Relaxed crystal structures

Hg4SiS6 (Cc), relaxed in r2SCAN:
{"group": "Cc", "cell": {"a": 12.466, "b": 7.19, "c": 12.462, "beta": 109.94}, "sites": [["Hg", "4a", 0, 0.0579, 0], ["Hg", "4a", 0.1292, 0.3056, 0.3461], ["Hg", "4a", 0.313, 0.3789, 0.6941], ["Hg", "4a", 0.3334, 0.0953, 0.0076], ["Si", "4a", 0.0612, 0.2324, 0.755], ["S", "4a", 0.1082, 0.4722, 0.6783], ["S", "4a", 0.1323, 0.2696, 0.9353], ["S", "4a", 0.1323, 0.0069, 0.207], ["S", "4a", 0.3187, 0.2548, 0.5051], ["S", "4a", 0.3812, 0.2592, 0.2043], ["S", "4a", 0.4415, 0.2607, 0.8854]]}
